Relaxed structures: P21212 Pd7Se4(100) on Fm-3m MgS(100)

1 cell of Pd7Se4(100) on 4 of MgS(100), with [001] along [001]; the film is strained by +0.6% and −2.5% in the plane and +2.0% along its normal. The learned potential PET-MAD placed the film on the substrate, for up to three pairs of terminations. DFT then relaxed up to 6 Å on each side of the interface, with the rest of the substrate held and the rest of the film rigid, and the same atoms of each slab alone.

The interface (28 Mg, 28 Pd, 28 S and 16 Se atoms), relaxed in r2SCAN+rVV10:
100
Lattice="3.6629 3.6629 0 -7.3259 7.3259 0 0 0 44.8" pbc="T T F"
S -1.833 5.491 6.911
S 1.83 5.491 6.911
S -5.496 9.153 6.911
S -1.833 9.153 6.911
Mg -0.003 3.662 7.094
Mg 3.66 3.662 7.094
Mg -3.666 7.325 7.094
Mg -0.003 7.325 7.094
Mg 1.831 1.831 9.522
Mg -1.832 5.494 9.522
Mg 1.831 5.494 9.522
Mg -1.832 9.156 9.522
S -0.001 3.66 9.602
S -3.664 7.323 9.602
S -0.001 7.323 9.602
S -3.664 10.986 9.602
Mg 0 0 12.166
S -1.831 1.832 12.166
S 1.831 1.832 12.166
Mg -3.663 3.663 12.166
Mg 0 3.663 12.166
S -5.494 5.494 12.166
S -1.831 5.494 12.166
Mg -3.663 7.326 12.166
S 0 0 14.756
Mg -1.831 1.832 14.756
Mg 1.831 1.832 14.756
S -3.663 3.663 14.756
S 0 3.663 14.756
Mg -5.494 5.494 14.756
Mg -1.831 5.494 14.756
S -3.663 7.326 14.756
Mg 0 0 17.346
S -1.831 1.832 17.346
S 1.831 1.832 17.346
Mg -3.663 3.663 17.346
Mg 0 3.663 17.346
S -5.494 5.494 17.346
S -1.831 5.494 17.346
Mg -3.663 7.326 17.346
S 0.002 3.646 19.899
S -3.701 3.715 19.931
Mg 1.819 5.491 19.899
Mg -1.85 9.174 19.875
Mg -1.818 5.497 19.971
S -3.668 7.327 20.001
Mg -5.501 9.138 19.991
S -3.642 10.948 19.984
S 1.846 5.456 22.405
Mg -0.004 3.668 22.485
Mg -3.689 3.786 22.473
S -1.807 5.527 22.489
Mg -3.569 7.31 22.587
S -5.486 9.147 22.555
Mg 3.622 3.653 22.651
S -1.832 9.151 23.14
Pd 0.961 6.105 24.524
Pd -5.288 7.675 24.628
Se -0.403 3.362 25.149
Pd -2.506 7.857 25.327
Pd -0.561 0.918 25.42
Se -4.388 9.581 25.974
Pd -2.058 4.935 26.201
Se -0.373 6.899 26.307
Pd 0.802 4.476 26.909
Pd -5.897 6.412 26.988
Se -3.535 6.716 27.313
Pd 1.035 1.803 27.444
Pd -3.797 4.523 28.435
Se -1.214 1.659 28.496
Pd -1.075 4.027 28.86
Pd -2.793 8.282 29.081
Se -0.819 6.25 29.747
Pd -6.947 7.431 29.714
Se -5.101 9.259 29.676
Pd 1.235 4.237 30.342
Pd -3.027 5.96 30.608
Se -5.399 5.807 30.964
Pd -2.58 3.255 31.068
Pd -5.179 8.034 31.932
Se -0.358 3.507 32.038
Pd -0.563 1.135 32.395
Pd -2.51 7.88 32.654
Se -4.395 9.904 33.23
Pd -2.056 5.077 33.256
Se -0.226 6.899 33.263
Pd 0.786 4.644 33.885
Pd -5.874 6.546 34.156
Pd 1.042 1.984 34.57
Se -3.528 6.677 34.581
Se -1.229 1.847 35.459
Pd -3.898 4.359 35.505
Pd -1.222 4.19 35.883
Pd -2.81 8.423 36.213
Pd -6.884 7.586 36.688
Se -5.138 9.402 36.801
Pd 1.152 4.277 37.072
Se -0.579 6.178 37.123
Pd -3.032 6.034 37.397
Se -5.376 6.055 37.921

The strained slab of P21212 Pd7Se4(100) alone (28 Pd and 16 Se atoms), relaxed in r2SCAN+rVV10:
44
Lattice="3.6629 3.6629 0 -7.3259 7.3259 0 0 0 26.88" pbc="T T F"
Pd 1.034 6.173 6.691
Se -0.444 3.791 6.931
Pd -5.065 7.977 7.436
Pd -0.352 1.383 7.553
Pd -2.443 7.786 8.034
Se -4.479 10.091 8.314
Pd -2.052 4.931 8.52
Se -0.253 6.855 8.601
Pd 0.842 4.495 8.954
Pd -6.013 6.468 9.432
Pd 1.017 1.901 9.823
Se -3.656 6.655 9.764
Se -1.258 1.586 10.736
Pd -3.785 4.427 10.759
Pd -1.04 3.95 11.099
Pd -2.817 8.24 11.425
Pd -6.963 7.425 12.024
Se -5.11 9.256 12.037
Se -0.807 6.157 12.054
Pd 1.233 4.206 12.645
Pd -3.029 5.93 12.912
Se -5.401 5.777 13.268
Pd -2.582 3.224 13.371
Pd -5.181 8.004 14.235
Se -0.36 3.477 14.342
Pd -0.565 1.105 14.698
Pd -2.513 7.849 14.957
Se -4.397 9.873 15.534
Pd -2.058 5.047 15.559
Se -0.228 6.869 15.566
Pd 0.783 4.614 16.189
Pd -5.876 6.515 16.459
Pd 1.04 1.953 16.873
Se -3.53 6.647 16.884
Se -1.231 1.816 17.762
Pd -3.9 4.328 17.808
Pd -1.224 4.16 18.186
Pd -2.812 8.392 18.516
Pd -6.886 7.556 18.992
Se -5.14 9.371 19.105
Pd 1.15 4.246 19.375
Se -0.581 6.148 19.426
Pd -3.034 6.003 19.701
Se -5.378 6.025 20.224

The interface (28 Mg, 28 Pd, 28 S and 16 Se atoms), relaxed in r2SCAN+rVV10:
100
Lattice="3.6629 3.6629 0 -7.3259 7.3259 0 0 0 44.8" pbc="T T F"
S -1.833 5.491 7.042
S 1.83 5.491 7.042
S -5.496 9.153 7.042
S -1.833 9.153 7.042
Mg -0.003 3.662 7.226
Mg 3.66 3.662 7.226
Mg -3.666 7.325 7.226
Mg -0.003 7.325 7.226
Mg 1.831 1.831 9.654
S -0.001 3.66 9.733
Mg -1.832 5.494 9.654
Mg 1.831 5.494 9.654
S -3.664 7.323 9.733
S -0.001 7.323 9.733
Mg -1.832 9.156 9.654
S -3.664 10.986 9.733
Mg 0 0 12.297
S -1.831 1.832 12.297
S 1.831 1.832 12.297
Mg -3.663 3.663 12.297
Mg 0 3.663 12.297
S -5.494 5.494 12.297
S -1.831 5.494 12.297
Mg -3.663 7.326 12.297
S 0 0 14.887
Mg -1.831 1.832 14.887
Mg 1.831 1.832 14.887
S -3.663 3.663 14.887
S 0 3.663 14.887
Mg -5.494 5.494 14.887
Mg -1.831 5.494 14.887
S -3.663 7.326 14.887
Mg 0 0 17.478
S -1.831 1.832 17.478
S 1.831 1.832 17.478
Mg -3.663 3.663 17.478
Mg 0 3.663 17.478
S -5.494 5.494 17.478
S -1.831 5.494 17.478
Mg -3.663 7.326 17.478
Mg 1.845 1.852 20.039
S -3.668 7.33 20.037
S -0.009 0.032 20.061
Mg -1.836 1.848 20.061
S -3.64 3.641 20.112
S 0.017 3.658 20.092
Mg -1.825 5.491 20.101
Mg -1.819 9.141 20.086
Mg -0.064 3.671 22.637
S -1.802 5.45 22.624
Mg -7.27 7.304 22.594
Mg -3.641 7.254 22.575
S -5.473 9.105 22.582
S -5.48 5.482 22.676
Mg -0.014 7.32 22.846
S 1.857 5.424 23.009
Pd 1.713 3.023 24.64
Pd -2.86 9.765 25.046
Pd -1.132 2.761 25.208
Se -3.192 7.346 25.167
Se -3.44 3.815 25.721
Se 0.746 1.037 25.827
Pd -1.598 5.684 26.033
Pd -4.427 6.09 26.745
Pd 2.301 4.243 26.938
Se -0.096 3.958 27.087
Pd -4.545 8.817 27.145
Pd 0.237 6.186 28.076
Se -2.38 8.957 28.342
Pd -2.501 6.594 28.657
Pd -0.783 2.451 28.887
Se -5.795 8.783 29.405
Se -2.751 4.368 29.488
Pd -3.964 10.577 29.482
Pd -4.822 6.481 30.103
Pd -0.56 4.758 30.367
Se 1.81 4.912 30.72
Pd -1.007 7.461 30.829
Pd 1.584 2.686 31.69
Se -3.23 7.212 31.796
Pd -3.033 9.581 32.149
Pd -1.08 2.835 32.413
Se 0.793 0.818 32.992
Se -3.36 3.779 33.047
Pd -1.538 5.628 33.004
Pd -4.395 6.056 33.603
Pd 2.278 4.178 33.938
Pd -4.624 8.733 34.321
Se -0.069 4.036 34.353
Se -2.356 8.936 35.227
Pd 0.3 6.322 35.303
Pd -2.485 6.575 35.492
Pd -0.752 2.325 36.022
Pd -4.012 10.479 36.469
Se -5.739 8.643 36.558
Se -2.854 4.59 36.878
Pd -4.754 6.41 36.957
Pd -0.431 4.657 37.322
Pd -1.199 7.237 37.706
Se 1.913 4.692 37.789

The strained slab of P21212 Pd7Se4(100) alone (28 Pd and 16 Se atoms), relaxed in r2SCAN+rVV10:
44
Lattice="3.6629 3.6629 0 -7.3259 7.3259 0 0 0 26.88" pbc="T T F"
Se -2.987 7.126 6.874
Pd 1.72 2.884 6.987
Pd -2.954 9.483 7.329
Pd -1.003 2.913 7.681
Se 0.844 0.871 7.903
Se -3.268 3.826 8.156
Pd -1.466 5.782 8.258
Pd -4.315 6.159 8.647
Pd 2.446 4.263 9.126
Pd -4.546 8.787 9.384
Se 0.092 4.093 9.471
Pd 0.273 6.355 10.393
Se -2.28 9.105 10.37
Pd -2.495 6.754 10.769
Pd -0.725 2.468 11.088
Se -5.744 8.781 11.628
Se -2.747 4.574 11.728
Pd -3.907 10.595 11.652
Pd -4.788 6.503 12.29
Pd -0.525 4.781 12.553
Se 1.844 4.934 12.906
Pd -0.972 7.483 13.015
Pd 1.619 2.708 13.876
Se -3.195 7.234 13.982
Pd -2.998 9.604 14.335
Pd -1.046 2.857 14.599
Se 0.828 0.841 15.178
Se -3.326 3.801 15.233
Pd -1.503 5.65 15.19
Pd -4.36 6.078 15.789
Pd 2.313 4.2 16.124
Se -0.035 4.058 16.54
Pd -4.589 8.755 16.507
Se -2.321 8.959 17.413
Pd 0.334 6.344 17.489
Pd -2.451 6.597 17.678
Pd -0.717 2.348 18.208
Se -5.705 8.665 18.744
Pd -3.977 10.501 18.655
Se -2.819 4.612 19.064
Pd -4.719 6.433 19.143
Pd -0.396 4.679 19.508
Pd -1.164 7.259 19.892
Se 1.948 4.714 19.975

The interface (28 Mg, 28 Pd, 28 S and 16 Se atoms), relaxed in r2SCAN+rVV10:
100
Lattice="3.6629 3.6629 0 -7.3259 7.3259 0 0 0 44.8" pbc="T T F"
S -1.833 5.491 6.811
S 1.83 5.491 6.811
S -5.496 9.153 6.811
S -1.833 9.153 6.811
Mg -0.003 3.662 6.994
Mg 3.66 3.662 6.994
Mg -3.666 7.325 6.994
Mg -0.003 7.325 6.994
Mg 1.831 1.831 9.422
Mg -1.832 5.494 9.422
Mg 1.831 5.494 9.422
Mg -1.832 9.156 9.422
S -0.001 3.66 9.502
S -3.664 7.323 9.502
S -0.001 7.323 9.502
S -3.664 10.986 9.502
Mg 0 0 12.066
S -1.831 1.832 12.066
S 1.831 1.832 12.066
Mg -3.663 3.663 12.066
Mg 0 3.663 12.066
S -5.494 5.494 12.066
S -1.831 5.494 12.066
Mg -3.663 7.326 12.066
S 0 0 14.656
Mg -1.831 1.832 14.656
Mg 1.831 1.832 14.656
S -3.663 3.663 14.656
S 0 3.663 14.656
Mg -5.494 5.494 14.656
Mg -1.831 5.494 14.656
S -3.663 7.326 14.656
Mg 0 0 17.246
S -1.831 1.832 17.246
S 1.831 1.832 17.246
Mg -3.663 3.663 17.246
Mg 0 3.663 17.246
S -5.494 5.494 17.246
S -1.831 5.494 17.246
Mg -3.663 7.326 17.246
S 0 3.644 19.801
S -3.67 3.685 19.822
Mg -5.494 5.514 19.832
Mg 1.818 5.483 19.834
S -3.647 7.326 19.838
Mg -1.82 5.5 19.853
Mg -5.483 9.14 19.872
S -3.658 10.978 19.867
Mg -0.027 3.619 22.309
Mg -3.64 3.683 22.37
S -1.808 5.508 22.387
Mg -3.64 7.296 22.389
S -5.452 9.088 22.417
S 1.824 5.474 22.453
Mg -3.672 10.967 22.512
S -1.823 9.117 22.637
Pd 0.762 5.896 24.728
Se 0.404 3.493 24.906
Pd -4.886 6.199 24.917
Se -3.003 4.533 25.406
Se -7.157 7.26 25.438
Pd -5.311 9.096 25.683
Pd -0.816 2.151 26.435
Pd -1.382 7.58 26.459
Pd -0.958 4.889 26.759
Se -3.771 7.337 26.77
Pd -3.504 9.573 27.726
Se 1.188 4.997 27.98
Pd 1.077 2.642 28.33
Pd -4.529 5.803 28.505
Se -2.217 4.826 29.04
Pd -0.384 6.612 29.088
Se -6.472 7.735 29.141
Pd -1.273 2.501 29.766
Pd -4.276 8.105 30.002
Se -1.906 8.259 30.355
Pd 2.603 3.482 30.464
Pd -2.132 6.033 31.325
Se 0.38 3.233 31.432
Pd 0.577 5.603 31.785
Pd -4.796 6.182 32.048
Se -2.814 4.148 32.675
Se -7.11 7.157 32.669
Pd -5.29 8.997 32.668
Pd -0.809 2.094 33.289
Pd -1.368 7.55 33.59
Se -3.737 7.375 33.92
Pd -0.88 4.816 33.992
Pd -3.412 9.636 34.842
Se 1.334 4.959 35.049
Pd 1.113 2.543 35.201
Pd -4.483 5.859 35.719
Se -2.161 4.845 36.118
Pd -0.379 6.619 36.229
Se -6.154 7.794 36.399
Pd -1.167 2.717 36.628
Pd 2.61 3.703 37.085
Pd -3.92 8.41 37.167
Se -1.532 8.245 37.798
Pd -2.908 6.087 38.036

The strained slab of P21212 Pd7Se4(100) alone (28 Pd and 16 Se atoms), relaxed in r2SCAN+rVV10:
44
Lattice="3.6629 3.6629 0 -7.3259 7.3259 0 0 0 26.88" pbc="T T F"
Se 0.627 3.294 6.661
Pd 0.633 5.664 7.117
Se -2.867 4.457 7.435
Pd -4.811 6.196 7.457
Se -7.014 7.229 7.832
Pd -5.172 9.14 7.91
Pd -0.707 2.222 8.359
Pd -1.221 7.492 8.65
Pd -0.99 4.828 9.021
Se -3.559 7.415 9.102
Se 1.288 5.096 10.017
Pd -3.454 9.68 10.031
Pd 1.105 2.743 10.428
Pd -4.451 5.793 10.694
Se -2.164 4.782 11.26
Pd -0.318 6.599 11.284
Se -6.466 7.888 11.368
Pd -1.208 2.484 11.921
Pd -4.248 8.111 12.189
Se -1.878 8.264 12.542
Pd 2.631 3.487 12.651
Pd -2.104 6.038 13.512
Se 0.408 3.238 13.619
Pd 0.605 5.608 13.972
Pd -4.768 6.187 14.236
Se -2.786 4.153 14.862
Se -7.082 7.162 14.856
Pd -5.263 9.002 14.855
Pd -0.781 2.099 15.476
Pd -1.34 7.555 15.777
Se -3.709 7.38 16.107
Pd -0.852 4.821 16.179
Pd -3.385 9.641 17.029
Se 1.362 4.964 17.236
Pd 1.141 2.548 17.388
Pd -4.455 5.864 17.906
Se -2.133 4.85 18.305
Pd -0.351 6.624 18.416
Se -6.127 7.799 18.586
Pd -1.139 2.722 18.816
Pd 2.638 3.708 19.273
Pd -3.892 8.415 19.354
Se -1.504 8.249 19.985
Pd -2.88 6.092 20.223
